Relaxed structures from a DFT study of an N dangling bond (backed by three Ga) near the interface of HfO2 on GaN(0001)

They can include metastable forms and reference structures, such as a clean host or a free molecule. Learned potentials proposed many of the starting structures, and made any amorphous part.

A periodic cell (Ga75H3Hf36N75O73, charge -1), relaxed in r2SCAN:
262
Lattice="11.4785 0 0 -0.4415 11.47 0 0.3635 -0.1144 23.3649" pbc="T T T"
N 6.718 0.424 0.068
N 0.579 1.635 0.132
N 8.92 2.62 0.073
N 5.754 3.411 0.063
N 4.878 6.406 0.13
N 10.263 7.883 0.083
N 0.995 10.266 0.111
N 2.555 4.015 0.156
N 10.955 4.739 0.179
N 1.848 7.061 0.195
N 7.014 8.643 0.203
N 4.168 9.353 0.195
N 3.618 0.983 0.294
N 8.004 5.645 0.261
N 9.331 10.949 0.311
Ga 4.354 4.588 0.732
Ga 0.559 8.46 0.711
Ga 8.831 9.092 0.702
Ga 2.817 10.669 0.715
Ga 8.471 0.86 0.777
Ga 5.289 1.614 0.78
Ga 10.714 2.924 0.797
Ga 7.516 3.793 0.777
Ga 1.244 5.288 0.825
Ga 9.825 6.129 0.828
Ga 5.837 10.093 0.829
Ga 2.296 2.176 0.862
Ga 6.63 6.869 0.945
Ga 3.561 7.643 0.919
Ga -0.325 11.42 0.95
N 8.465 0.769 2.744
N 4.438 4.586 2.73
N 0.503 8.402 2.717
N 8.883 9.145 2.713
N 5.381 1.55 2.768
N 2.254 2.272 2.83
N 10.666 3.008 2.78
N 7.567 3.826 2.752
N 1.345 5.334 2.785
N 9.765 6.114 2.786
N 6.661 6.864 2.85
N 3.579 7.63 2.841
N 5.823 9.98 2.788
N 2.725 10.656 2.762
N -0.377 11.431 2.857
Ga 6.699 0.287 3.403
Ga 3.607 0.983 3.35
Ga 0.502 1.76 3.449
Ga 8.894 2.542 3.398
Ga 5.786 3.329 3.376
Ga 2.685 4.062 3.395
Ga 11.072 4.806 3.407
Ga 8.012 5.594 3.428
Ga 4.886 6.339 3.434
Ga 1.79 7.119 3.405
Ga 10.219 7.905 3.383
Ga 7.13 8.677 3.401
Ga 4.052 9.431 3.405
Ga 0.981 10.154 3.41
Ga 9.311 10.923 3.392
N 3.6 0.989 5.336
N 5.8 3.308 5.343
N 6.7 0.237 5.358
N 0.49 1.761 5.399
N 8.894 2.527 5.369
N 2.701 4.067 5.364
N 11.083 4.817 5.378
N 8.007 5.592 5.383
N 4.909 6.354 5.383
N 1.809 7.114 5.373
N 10.21 7.885 5.359
N 7.13 8.648 5.365
N 4.048 9.403 5.369
N 0.944 10.16 5.377
N 9.322 10.925 5.356
Ga 8.457 0.736 6
Ga 5.365 1.508 5.952
Ga 2.275 2.264 5.963
Ga 10.653 3.04 6.028
Ga 7.567 3.801 5.989
Ga 4.471 4.569 5.984
Ga 1.371 5.33 6.005
Ga 9.775 6.104 6.01
Ga 6.676 6.872 6.008
Ga 3.579 7.628 6
Ga 0.489 8.383 6.015
Ga 8.888 9.151 6.019
Ga 5.808 9.921 5.994
Ga 2.719 10.678 5.977
Ga 11.088 11.436 5.989
N 11.528 -0.026 7.949
N 5.383 1.485 7.901
N 2.275 2.26 7.918
N 7.581 3.79 7.946
N 4.485 4.564 7.932
N 5.803 9.902 7.949
N 2.713 10.664 7.933
N 8.464 0.714 7.96
N 10.664 3.04 8.008
N 1.375 5.323 7.979
N 9.771 6.094 7.979
N 6.672 6.867 7.974
N 3.576 7.616 7.967
N 0.48 8.372 7.979
N 8.887 9.149 7.984
Ga 3.615 0.988 8.518
Ga 5.8 3.266 8.527
Ga 2.726 4.037 8.542
Ga 6.69 0.206 8.58
Ga 0.528 1.741 8.587
Ga 8.885 2.493 8.581
Ga 11.09 4.838 8.641
Ga 7.996 5.584 8.585
Ga 4.901 6.344 8.6
Ga 1.815 7.11 8.609
Ga 10.189 7.873 8.648
Ga 7.121 8.653 8.643
Ga 4.042 9.4 8.59
Ga 0.937 10.173 8.554
Ga 9.346 10.921 8.641
N 3.641 0.984 10.441
N 6.7 0.182 10.53
N 5.806 3.244 10.454
N 2.764 4.016 10.481
N 7.974 5.567 10.535
N 4.03 9.399 10.549
N 0.93 10.179 10.49
N 0.557 1.746 10.566
N 8.884 2.463 10.555
N 4.876 6.338 10.57
N 1.795 7.1 10.596
N 10.178 7.864 10.611
N 7.111 8.661 10.6
N 9.369 10.919 10.611
N 11.102 4.843 10.659
Ga 5.392 1.477 11.134
Ga 2.369 2.242 11.11
Ga 10.664 3.012 11.069
Ga 7.54 3.764 11.055
Ga 4.522 4.511 11.141
Ga 1.473 5.258 11.144
Ga 0.463 8.432 11.119
Ga 2.702 10.697 11.069
Ga 11.575 -0.043 11.249
Ga 8.433 0.652 11.189
Ga 6.665 6.873 11.156
Ga 3.565 7.641 11.197
Ga 9.693 6.102 11.306
Ga 5.765 9.926 11.286
Ga 8.873 9.143 11.356
O 5.377 1.264 12.932
O 10.581 2.777 12.921
O 7.503 3.636 12.918
O 2.106 5.252 12.94
H 8.859 9.232 12.906
O 2.507 10.98 12.855
O 2.516 2.308 12.991
O 4.819 4.212 12.965
O 6.415 6.859 12.998
O 0.623 8.612 12.989
O 0.334 0.041 13.12
O 8.298 0.586 13.123
O 9.216 6.216 13.074
O 3.399 7.849 13.082
O 5.636 9.901 13.146
Hf 0.698 1.902 13.947
Hf 8.812 2.445 13.916
Hf 1.535 7.021 13.875
Hf 3.944 0.788 14.124
Hf 6.478 5.071 14.117
Hf 5.149 8.013 14.192
Hf 1.235 10.163 14.339
Hf 3.382 4.343 14.384
O 4.73 6.017 14.638
O 11.427 5.962 14.643
Hf 6.916 11.037 14.689
O 8.885 4.103 15.047
Hf 9.421 6.187 15.016
O 6.852 8.963 14.971
O 1.464 3.424 15.072
O 1.885 0.812 15.171
O 3.089 10.433 15.165
O 10.466 1.825 15.353
O 4.003 2.482 15.409
O 2.416 5.921 15.405
O 5.585 0.369 15.536
O 1.448 8.273 15.458
O 7.77 1.7 15.57
O 7.426 6.328 15.623
O 5.996 4.074 15.798
O -0.126 10.17 15.81
O 8.586 10.693 15.891
O 4.303 8.349 16.115
O 9.711 7.925 16.236
Hf 0.69 4.896 16.276
Hf 10.73 0.183 16.691
Hf 6.016 2.192 16.731
Hf 7.832 8.765 16.683
O 9.977 5.258 16.817
Hf 4.218 10.353 16.845
Hf 2.561 2.108 16.937
Hf 9.331 3.118 16.908
Hf 2.981 7.085 17.013
O 6.282 10.164 17.09
O 2.476 4.213 17.182
Hf 0.031 8.577 17.183
O 4.587 5.811 17.325
O 11.336 3.574 17.545
Hf 6.603 5.455 17.463
O 0.753 6.545 17.451
O 0.888 1.233 17.612
O 7.506 3.448 17.613
O 3.552 0.424 17.717
O 2.079 8.874 17.866
O 9.796 1.434 18.033
O 6.834 7.506 17.963
O 4.321 2.712 18.153
O 10.681 10.21 18.189
O 6.154 0.891 18.341
O 8.249 9.536 18.657
Hf 3.693 4.622 18.829
Hf 10.372 5.651 18.798
O 8.406 5.836 18.752
O 4.484 9.797 18.83
O 2.984 6.627 19.076
O 10.59 7.661 19.087
Hf 6.445 10.537 19.141
Hf 11.547 2.35 19.218
O 5.771 4.777 19.257
O 1.898 3.315 19.423
O 10.051 3.783 19.603
Hf 4.352 1.002 19.684
Hf 2.895 8.89 19.719
Hf 7.915 7.564 19.78
Hf 9.716 10.495 19.945
O 11.49 0.586 20.283
O 8.413 0.159 20.418
O 2.519 10.705 20.422
O 6.497 8.926 20.473
O 5.792 -0.019 20.732
O 5.531 2.43 20.723
O 1.438 7.961 20.899
O 2.785 1.595 21.016
O 3.817 4.686 20.985
O 9.938 5.975 21.011
O 9.114 8.739 20.971
O 1.193 5.275 21.131
O 4.065 7.891 21.066
O 7.903 3.416 21.244
Hf 6.088 4.349 21.175
O 6.859 6.426 21.175
O 11.232 9.876 21.214
O 11.529 2.868 21.319
Hf 10.916 7.818 21.282
Hf 7.119 1.301 21.497
Hf 1.992 3.408 21.542
Hf 2.674 6.446 21.522
Hf 1.531 -0.038 21.606
Hf 9.918 3.992 21.658
Hf 5.781 8.031 22.083
H 8.24 5.78 22.64
H 9.793 10.848 22.664

A periodic cell (Ga75H3Hf36N75O73, net moment 1 μB), relaxed in r2SCAN:
262
Lattice="11.4785 0 0 -0.4415 11.47 0 0.3635 -0.1144 23.3649" pbc="T T T"
N 6.706 0.418 0.061
N 8.943 2.603 0.077
N 5.766 3.389 0.062
N 2.555 3.983 0.109
N 10.969 4.724 0.14
N 4.885 6.379 0.105
N 1.822 7.024 0.108
N 10.238 7.87 0.087
N 0.979 10.246 0.096
N 0.536 1.582 0.185
N 6.987 8.634 0.193
N 4.156 9.341 0.196
N 8 5.637 0.261
N 9.314 10.921 0.314
N 3.63 0.971 0.492
Ga 4.36 4.573 0.712
Ga 0.543 8.42 0.691
Ga 8.803 9.074 0.71
Ga 2.783 10.574 0.732
Ga 8.47 0.846 0.77
Ga 5.38 1.637 0.824
Ga 10.719 2.913 0.822
Ga 7.537 3.788 0.769
Ga 1.249 5.269 0.786
Ga 9.824 6.106 0.817
Ga 5.826 10.077 0.828
Ga 2.211 2.208 0.874
Ga 6.618 6.859 0.934
Ga 3.542 7.601 0.867
Ga -0.357 11.38 0.983
N 8.456 0.761 2.739
N 7.563 3.814 2.743
N 4.43 4.574 2.711
N 0.501 8.39 2.695
N 8.87 9.133 2.714
N 2.715 10.66 2.744
N 5.367 1.542 2.776
N 2.246 2.263 2.824
N 10.663 3.004 2.788
N 1.344 5.32 2.752
N 9.765 6.1 2.773
N 6.653 6.854 2.84
N 3.565 7.618 2.8
N 5.815 9.973 2.784
N -0.389 11.41 2.879
Ga 6.698 0.272 3.412
Ga 3.593 0.98 3.382
Ga 8.887 2.533 3.403
Ga 5.783 3.335 3.38
Ga 2.682 4.061 3.394
Ga 11.073 4.802 3.407
Ga 8.008 5.587 3.422
Ga 4.875 6.334 3.419
Ga 1.786 7.104 3.391
Ga 10.212 7.893 3.375
Ga 7.12 8.664 3.403
Ga 4.047 9.414 3.391
Ga 0.968 10.135 3.417
Ga 9.293 10.909 3.405
Ga 0.488 1.746 3.459
N 3.592 0.987 5.342
N 5.794 3.307 5.338
N 10.206 7.883 5.349
N 6.692 0.237 5.358
N 0.486 1.757 5.4
N 8.889 2.524 5.368
N 2.695 4.063 5.356
N 11.081 4.815 5.373
N 8.003 5.59 5.375
N 4.9 6.352 5.367
N 1.803 7.109 5.357
N 7.122 8.646 5.362
N 4.037 9.401 5.352
N 0.943 10.155 5.374
N 9.313 10.923 5.362
Ga 8.451 0.735 6.009
Ga 5.361 1.508 5.96
Ga 2.267 2.265 5.974
Ga 10.649 3.039 6.03
Ga 7.564 3.801 5.989
Ga 4.465 4.57 5.983
Ga 1.367 5.329 6.005
Ga 9.77 6.103 6.008
Ga 6.669 6.868 6.003
Ga 3.571 7.626 5.994
Ga 0.484 8.378 6.015
Ga 8.882 9.146 6.02
Ga 5.798 9.919 5.992
Ga 2.713 10.673 5.987
Ga 11.083 11.432 5.994
N 11.527 -0.022 7.95
N 5.375 1.49 7.902
N 2.27 2.265 7.922
N 7.578 3.795 7.943
N 4.48 4.568 7.929
N 5.794 9.908 7.944
N 2.708 10.672 7.938
N 8.459 0.719 7.964
N 10.662 3.043 8.005
N 1.371 5.329 7.975
N 9.768 6.099 7.975
N 6.668 6.871 7.966
N 3.569 7.622 7.958
N 0.477 8.378 7.976
N 8.884 9.152 7.98
Ga 3.61 0.997 8.531
Ga 5.799 3.271 8.528
Ga 2.72 4.044 8.544
Ga 6.682 0.212 8.582
Ga 0.524 1.746 8.595
Ga 8.883 2.5 8.583
Ga 11.086 4.842 8.64
Ga 7.993 5.59 8.583
Ga 4.897 6.352 8.592
Ga 1.81 7.116 8.608
Ga 10.187 7.877 8.649
Ga 7.117 8.659 8.634
Ga 4.036 9.406 8.591
Ga 0.932 10.177 8.565
Ga 9.344 10.924 8.642
N 6.692 0.197 10.53
N 3.634 1.003 10.456
N 5.809 3.251 10.454
N 2.757 4.032 10.483
N 7.972 5.581 10.535
N 4.023 9.412 10.549
N 0.926 10.189 10.503
N 0.558 1.757 10.572
N 8.886 2.476 10.556
N 4.872 6.352 10.561
N 1.791 7.112 10.594
N 10.178 7.874 10.611
N 7.108 8.675 10.589
N 9.37 10.929 10.609
N 11.097 4.85 10.655
Ga 2.363 2.262 11.128
Ga 10.666 3.021 11.079
Ga 7.542 3.776 11.055
Ga 4.522 4.524 11.119
Ga 1.462 5.273 11.141
Ga 6.661 6.89 11.144
Ga 0.46 8.441 11.131
Ga 2.7 10.713 11.08
Ga 8.433 0.663 11.175
Ga 5.388 1.49 11.151
Ga 3.559 7.652 11.193
Ga 11.572 -0.028 11.262
Ga 9.694 6.112 11.304
Ga 5.762 9.937 11.274
Ga 8.87 9.154 11.352
O 10.594 2.789 12.933
O 7.512 3.663 12.924
O 4.813 4.219 12.942
H 8.849 9.239 12.902
O 2.499 11.023 12.864
O 5.361 1.285 12.953
O 2.503 2.386 13.023
O 2.068 5.259 12.952
O 6.413 6.893 12.987
O 0.627 8.614 13.007
O 0.33 0.075 13.135
O 8.301 0.6 13.1
O 9.248 6.217 13.081
O 3.389 7.862 13.08
O 5.629 9.922 13.134
Hf 8.812 2.46 13.912
Hf 1.541 7.035 13.903
Hf 0.698 1.927 13.993
Hf 6.454 5.098 14.09
Hf 3.925 0.822 14.159
Hf 5.143 8.036 14.18
Hf 3.357 4.337 14.336
Hf 1.237 10.189 14.343
O 4.71 6.026 14.613
Hf 6.893 11.075 14.646
O 11.449 5.972 14.693
Hf 9.439 6.171 15.019
O 6.831 8.995 14.967
O 8.954 4.092 15.066
O 1.883 0.8 15.159
O 1.489 3.405 15.21
O 3.094 10.44 15.163
O 10.47 1.836 15.379
O 3.984 2.533 15.444
O 5.571 0.393 15.537
O 7.764 1.688 15.529
O 2.428 5.893 15.45
O 1.472 8.266 15.49
O 7.441 6.318 15.575
O 6.049 4.087 15.777
O -0.136 10.15 15.812
O 8.568 10.713 15.869
O 4.308 8.377 16.112
O 9.703 7.93 16.229
Hf 0.706 4.938 16.346
Hf 7.844 8.828 16.65
Hf 10.726 0.17 16.679
Hf 6.013 2.215 16.71
Hf 4.208 10.396 16.849
Hf 9.378 3.126 16.92
O 9.993 5.244 16.862
Hf 2.543 2.194 17.035
Hf 2.995 7.14 17.004
O 6.256 10.177 17.11
Hf -0.001 8.578 17.194
O 4.656 5.843 17.299
O 2.408 4.308 17.417
Hf 6.689 5.447 17.42
O 0.726 6.587 17.528
O 0.856 1.204 17.557
O 7.547 3.433 17.595
O 11.392 3.604 17.646
O 3.562 0.503 17.698
O 6.905 7.494 17.903
O 2.049 8.904 17.869
O 9.821 1.419 18.059
O 4.443 2.835 18.082
O 10.655 10.201 18.207
O 6.1 0.905 18.349
O 8.211 9.57 18.656
Hf 3.841 4.735 18.8
O 8.431 5.784 18.817
O 4.44 9.795 18.825
Hf 10.409 5.601 18.872
O 3.098 6.735 19.064
O 10.41 7.641 19.118
Hf 6.382 10.561 19.149
Hf 11.549 2.243 19.209
O 5.881 4.848 19.245
O 2.232 2.575 19.374
Hf 4.281 1.156 19.647
O 10.066 3.69 19.647
Hf 7.932 7.583 19.701
Hf 2.849 8.958 19.713
Hf 9.651 10.482 19.953
O 2.35 10.779 20.311
O 8.351 0.159 20.418
O 11.384 0.579 20.357
O 6.448 8.911 20.425
O 1.414 5.087 20.635
O 5.696 0.04 20.727
O 5.53 2.505 20.68
O 1.342 7.887 20.812
O 3.927 4.707 20.963
O 9.04 8.752 21.004
O 10.09 5.883 21.07
O 3.989 7.938 21.123
Hf 6.164 4.405 21.16
O 6.903 6.456 21.171
O 11.187 9.862 21.224
O 0.236 2.88 21.289
O 7.928 3.402 21.264
Hf 10.838 7.839 21.294
Hf 2.19 3.331 21.437
Hf 2.632 6.439 21.383
Hf 7.068 1.318 21.471
O 2.991 1.463 21.488
Hf 1.459 -0.038 21.64
Hf 9.994 3.909 21.672
Hf 5.781 8.019 22.042
H 8.263 5.758 22.634
H 9.787 10.814 22.668

A periodic cell (Ga75H3Hf36N75O73, charge +1), relaxed in r2SCAN:
262
Lattice="11.4785 0 0 -0.4415 11.47 0 0.3635 -0.1144 23.3649" pbc="T T T"
N 6.673 0.472 0.032
N 5.733 3.48 0.039
N 8.933 2.647 0.102
N 4.859 6.456 0.118
N 1.815 7.071 0.109
N 10.229 7.901 0.076
N 0.945 10.296 0.077
N 3.478 1.101 0.153
N 0.523 1.666 0.198
N 2.552 4.035 0.175
N 10.965 4.761 0.15
N 6.975 8.68 0.176
N 4.129 9.413 0.168
N 7.985 5.676 0.261
N 9.291 10.976 0.288
Ga 5.285 1.705 0.707
Ga 4.347 4.65 0.733
Ga 0.527 8.463 0.69
Ga 8.796 9.118 0.69
Ga 2.758 10.667 0.682
Ga 8.438 0.895 0.774
Ga 7.51 3.83 0.771
Ga 1.234 5.328 0.811
Ga 9.809 6.14 0.821
Ga 5.802 10.124 0.808
Ga 10.697 2.968 0.864
Ga 6.612 6.905 0.939
Ga 3.523 7.681 0.874
Ga 2.164 2.282 0.976
Ga -0.383 11.45 0.969
N 8.43 0.805 2.731
N 5.308 1.581 2.676
N 7.537 3.853 2.738
N 4.412 4.63 2.72
N 0.487 8.438 2.686
N 8.857 9.178 2.693
N 2.699 10.73 2.691
N 10.644 3.051 2.813
N 1.325 5.371 2.768
N 9.748 6.141 2.773
N 6.64 6.902 2.837
N 3.547 7.674 2.8
N 5.796 10.017 2.762
N 11.509 -0.01 2.864
N 2.225 2.311 2.876
Ga 6.658 0.325 3.373
Ga 3.577 1.021 3.391
Ga 8.862 2.575 3.406
Ga 5.752 3.363 3.354
Ga 2.668 4.121 3.416
Ga 11.056 4.851 3.425
Ga 7.989 5.626 3.421
Ga 4.862 6.389 3.422
Ga 1.771 7.156 3.397
Ga 10.196 7.937 3.37
Ga 7.106 8.714 3.393
Ga 4.023 9.474 3.371
Ga 0.955 10.188 3.397
Ga 9.272 10.95 3.397
Ga 0.459 1.784 3.485
N 6.673 0.279 5.326
N 3.582 1.02 5.34
N 5.779 3.334 5.316
N 10.195 7.919 5.343
N 4.021 9.443 5.334
N 0.471 1.789 5.414
N 8.876 2.558 5.366
N 2.683 4.102 5.367
N 11.07 4.851 5.384
N 7.99 5.625 5.371
N 4.89 6.391 5.366
N 1.792 7.147 5.358
N 7.111 8.685 5.35
N 0.933 10.193 5.356
N 9.302 10.957 5.352
Ga 11.513 -0.01 5.995
Ga 8.435 0.767 5.994
Ga 5.351 1.542 5.955
Ga 2.256 2.3 5.975
Ga 10.634 3.074 6.036
Ga 7.549 3.834 5.979
Ga 4.459 4.605 5.977
Ga 1.356 5.369 6.013
Ga 9.758 6.14 6.01
Ga 6.659 6.907 5.997
Ga 3.561 7.666 5.988
Ga 0.473 8.416 6.009
Ga 8.871 9.181 6.014
Ga 5.785 9.958 5.973
Ga 2.699 10.705 5.986
N 5.371 1.514 7.895
N 2.266 2.29 7.922
N 7.574 3.82 7.934
N 4.478 4.594 7.922
N 5.789 9.934 7.927
N 2.7 10.694 7.936
N 11.525 -0.002 7.95
N 8.454 0.743 7.952
N 10.658 3.066 8.01
N 1.368 5.355 7.979
N 9.764 6.125 7.976
N 6.664 6.898 7.96
N 3.565 7.649 7.952
N 0.472 8.402 7.971
N 8.88 9.176 7.975
Ga 3.605 1.019 8.523
Ga 5.797 3.296 8.514
Ga 2.718 4.069 8.539
Ga 6.68 0.233 8.568
Ga 0.521 1.766 8.592
Ga 8.879 2.522 8.576
Ga 11.083 4.866 8.64
Ga 7.989 5.615 8.577
Ga 4.893 6.379 8.582
Ga 1.807 7.142 8.606
Ga 10.184 7.903 8.649
Ga 7.112 8.686 8.624
Ga 4.034 9.429 8.583
Ga 0.925 10.195 8.568
Ga 9.34 10.947 8.634
N 3.635 1.016 10.448
N 5.815 3.269 10.439
N 6.697 0.209 10.515
N 2.762 4.048 10.482
N 7.974 5.597 10.532
N 4.027 9.424 10.544
N 0.926 10.192 10.511
N 0.563 1.765 10.575
N 8.892 2.491 10.556
N 4.874 6.371 10.554
N 1.795 7.123 10.594
N 10.182 7.89 10.615
N 7.11 8.693 10.582
N 9.375 10.943 10.604
N 11.103 4.862 10.658
Ga 7.546 3.792 11.044
Ga 5.395 1.506 11.12
Ga 2.368 2.277 11.12
Ga 10.675 3.033 11.076
Ga 4.53 4.541 11.101
Ga 1.467 5.288 11.138
Ga 6.663 6.907 11.131
Ga 0.466 8.442 11.147
Ga 2.702 10.724 11.061
Ga 8.435 0.674 11.158
Ga 3.56 7.666 11.19
Ga 11.576 -0.021 11.261
Ga 9.699 6.125 11.296
Ga 8.87 9.169 11.346
Ga 5.766 9.953 11.267
O 5.387 1.296 12.92
O 10.622 2.779 12.937
O 7.527 3.665 12.918
O 4.839 4.224 12.923
H 8.844 9.257 12.899
O 2.51 11.012 12.852
O 2.518 2.387 13.022
O 2.086 5.247 12.963
O 6.423 6.9 12.981
O 0.65 8.569 13.038
O 0.356 0.056 13.147
O 8.322 0.592 13.091
O 9.278 6.206 13.08
O 3.392 7.854 13.086
O 5.642 9.929 13.133
Hf 8.827 2.457 13.885
Hf 1.563 6.997 13.948
Hf 0.719 1.904 13.986
Hf 3.979 0.782 14.117
Hf 6.468 5.107 14.072
Hf 5.146 8.03 14.169
Hf 3.379 4.312 14.305
Hf 1.275 10.158 14.342
O 4.716 6.019 14.604
Hf 6.947 11.041 14.629
O 0.006 5.921 14.731
O 6.856 8.972 14.948
Hf 9.468 6.145 15.014
O 8.977 4.067 15.057
O 3.145 10.39 15.129
O 1.934 0.779 15.164
O 1.533 3.355 15.249
O 10.511 1.807 15.388
O 4.048 2.503 15.394
O 5.624 0.358 15.504
O 7.811 1.674 15.53
O 2.456 5.799 15.531
O 1.519 8.217 15.533
O 7.466 6.312 15.579
O 6.076 4.072 15.759
O -0.074 10.128 15.834
O 8.613 10.675 15.88
O 4.334 8.336 16.132
O 9.735 7.904 16.217
Hf 0.717 4.873 16.398
Hf 7.858 8.754 16.632
Hf 10.751 0.135 16.676
Hf 6.04 2.193 16.665
Hf 4.263 10.359 16.818
Hf 2.596 2.101 16.922
Hf 9.375 3.085 16.899
O 9.99 5.22 16.853
Hf 3.007 7.122 17.032
O 6.296 10.123 17.101
Hf 0.014 8.529 17.217
O 4.621 5.75 17.291
Hf 6.681 5.404 17.414
O 0.759 6.527 17.549
O 3.586 0.433 17.64
O 0.908 1.239 17.613
O 7.551 3.391 17.587
O 2.312 4.078 17.622
O 11.314 3.599 17.717
O 6.903 7.443 17.903
O 2.03 8.858 17.923
O 9.859 1.38 18.075
O 4.429 2.766 18.063
O 10.693 10.18 18.211
O 6.117 0.852 18.299
O 8.245 9.497 18.638
Hf 3.857 4.696 18.835
O 8.415 5.726 18.824
O 4.437 9.779 18.813
Hf 10.378 5.527 18.872
O 3.132 6.679 19.085
O 10.415 7.588 19.1
Hf 6.418 10.495 19.132
Hf 11.523 2.194 19.246
O 5.892 4.789 19.232
Hf 4.377 1.093 19.563
O 10.044 3.633 19.698
Hf 7.942 7.535 19.702
Hf 2.844 8.983 19.745
O 2.438 2.165 19.88
Hf 9.665 10.415 19.939
O 2.4 10.845 20.346
O 8.377 0.096 20.375
O 11.311 0.558 20.41
O 6.466 8.862 20.398
O 5.754 -0.019 20.689
O 5.553 2.447 20.664
O 1.527 4.987 20.708
O 1.368 7.815 20.799
O 3.997 4.673 21.011
O 9.07 8.71 21.001
O 10.116 5.851 21.064
O 3.997 7.956 21.119
Hf 6.18 4.363 21.169
O 6.897 6.427 21.18
O 11.262 9.816 21.171
O 0.243 2.871 21.3
O 7.937 3.342 21.272
Hf 10.865 7.787 21.289
Hf 7.11 1.273 21.422
Hf 2.699 6.42 21.417
Hf 1.435 -0.067 21.624
Hf 2.198 3.294 21.567
Hf 9.994 3.883 21.709
Hf 5.79 8.023 22.049
O 3.308 1.25 22.131
H 8.245 5.791 22.633
H 9.738 10.903 22.641
